Relaxed structures: Hg0.1875Zn0.25Cd0.5625S/Ge on GaAs(110)

Each layer is strained to the substrate's lattice, and an alloy is one quasirandom cell.

Bulk Hg0.1875Zn0.25Cd0.5625S, strained in its (110) plane (9 Cd, 3 Hg, 16 S and 4 Zn atoms), relaxed in r2SCAN+rVV10:
32
Lattice="7.9917 0 0 0 11.302 0 0 0 8.2684" pbc="T T T"
S 1.998 4.075 0.904
S 6.001 4.068 0.88
S 5.99 9.782 0.91
Cd 4.036 0.063 0.953
Hg 7.957 0.115 0.951
Cd 4.008 5.632 0.959
Hg 0 5.661 0.96
S 2.007 9.898 1.056
S 3.991 1.35 3.097
Cd 1.95 2.812 3.116
Hg 6.019 2.879 3.111
S 3.999 7.002 3.094
S 7.985 6.988 3.117
Cd 6.005 8.557 3.134
S 7.97 1.243 3.247
Cd 1.984 8.53 3.156
Cd 4.028 0.044 5.231
Zn 7.964 0.024 5.244
Cd 7.98 5.63 5.228
Cd 4 5.651 5.218
S 1.887 10.005 5.2
S 1.998 4.127 5.291
S 5.987 4.117 5.317
S 6.104 9.896 5.308
S 0 1.495 7.092
S 3.991 1.585 7.224
Zn 1.977 2.808 7.208
Zn 6.012 2.774 7.208
S 4.119 7.176 7.22
S 7.886 7.17 7.208
Cd 2.001 8.537 7.237
Zn 6.015 8.534 7.216

A superlattice of the two layers (18 Cd, 64 Ge, 6 Hg, 32 S and 8 Zn atoms), relaxed in r2SCAN:
128
Lattice="7.9917 0 0 0 11.302 0 0 0 32.5243" pbc="T T T"
Hg 7.972 0.165 0.843
Hg 0.017 5.797 0.783
Cd 4.003 11.202 0.922
S 1.964 3.98 1.037
S 6.016 4.024 0.994
Cd 3.973 5.595 1.001
S 6.024 9.632 1.009
S 1.961 9.652 0.97
Hg 6.028 2.543 3.102
Cd 1.947 8.264 3.127
S 3.974 1.062 3.155
Cd 1.932 2.513 3.167
S 7.984 6.7 3.207
S 3.991 6.797 3.235
Cd 6.033 8.273 3.213
S 7.972 0.936 3.327
S 1.886 9.749 5.186
S 5.98 3.827 5.322
S 2.002 3.851 5.334
Cd 7.975 5.34 5.308
Cd 4.005 5.374 5.306
Cd 4.026 11.085 5.308
Zn 7.964 11.063 5.334
S 6.104 9.643 5.375
S 0 1.234 7.172
Zn 1.977 2.539 7.249
Zn 6.009 2.512 7.227
Cd 1.999 8.278 7.214
S 3.991 1.319 7.302
S 4.117 6.918 7.292
S 7.889 6.903 7.272
Zn 6.017 8.265 7.264
S 2.002 3.827 9.201
S 6.007 3.836 9.154
S 5.997 9.53 9.215
Hg 0.017 5.421 9.313
Cd 4.007 5.382 9.3
S 2.006 9.633 9.319
Cd 4.036 11.098 9.306
Hg 7.963 11.163 9.311
Cd 1.964 2.533 11.376
Hg 6.008 2.643 11.355
S 4.004 6.746 11.44
Cd 1.988 8.268 11.41
Cd 6.009 8.295 11.412
S 4.004 1.081 11.456
S 7.987 6.73 11.479
S 7.961 1.012 11.589
S 1.886 9.753 13.445
S 2.004 3.861 13.537
S 5.989 3.85 13.582
Cd 4.003 5.381 13.558
Cd 7.985 5.361 13.593
S 6.104 9.649 13.572
Cd 4.021 11.094 13.615
Zn 7.966 11.071 13.569
S 0.002 1.279 15.477
S 3.997 1.393 15.623
Zn 1.965 2.721 15.568
Zn 6.029 2.705 15.602
S 4.116 6.976 15.554
S 7.889 6.955 15.586
Cd 1.996 8.448 15.605
Zn 6.018 8.434 15.578
Ge 1.992 4.332 17.38
Ge 6.01 4.298 17.426
Ge 5.993 9.999 17.413
Ge 7.972 0.134 17.55
Ge 4.019 5.722 17.538
Ge 2.008 10.095 17.527
Ge 4.026 0.145 17.602
Ge 7.98 5.733 17.575
Ge 4.009 1.681 19.505
Ge 7.989 1.68 19.466
Ge 2.004 3.088 19.488
Ge 5.998 3.089 19.536
Ge 0.002 7.311 19.467
Ge 4.003 7.295 19.451
Ge 2.007 8.721 19.527
Ge 5.994 8.725 19.495
Ge 0.008 0.231 21.454
Ge 3.996 0.235 21.48
Ge 2 4.481 21.5
Ge 5.998 4.495 21.523
Ge 0.007 5.899 21.471
Ge 3.996 5.897 21.469
Ge 2.004 10.116 21.528
Ge 5.995 10.125 21.501
Ge 0.002 1.656 23.454
Ge 3.997 1.659 23.47
Ge 1.999 3.072 23.501
Ge 5.996 3.071 23.509
Ge 0.003 7.315 23.465
Ge 3.996 7.312 23.469
Ge 2 8.723 23.527
Ge 5.995 8.724 23.506
Ge 3.996 0.249 25.463
Ge -0.001 0.252 25.457
Ge 1.995 4.487 25.506
Ge 5.997 4.487 25.509
Ge -0.001 5.901 25.451
Ge 3.996 5.897 25.463
Ge 1.997 10.143 25.517
Ge 5.995 10.14 25.507
Ge 3.995 1.67 27.443
Ge 3.994 7.319 27.449
Ge 7.99 7.316 27.437
Ge 7.989 1.662 27.452
Ge 1.996 3.074 27.517
Ge 5.992 3.075 27.515
Ge 1.996 8.729 27.517
Ge 5.991 8.729 27.516
Ge 7.987 0.243 29.435
Ge 3.994 0.293 29.441
Ge 3.992 5.934 29.447
Ge 7.988 5.891 29.407
Ge 2.01 4.511 29.521
Ge 5.975 4.514 29.512
Ge 2.014 10.169 29.513
Ge 5.972 10.162 29.523
Ge 7.986 1.667 31.396
Ge 7.99 7.314 31.356
Ge 2.032 8.63 31.431
Ge 3.994 1.556 31.51
Ge 2.03 2.987 31.467
Ge 5.953 2.991 31.452
Ge 3.987 7.19 31.522
Ge 5.951 8.623 31.454
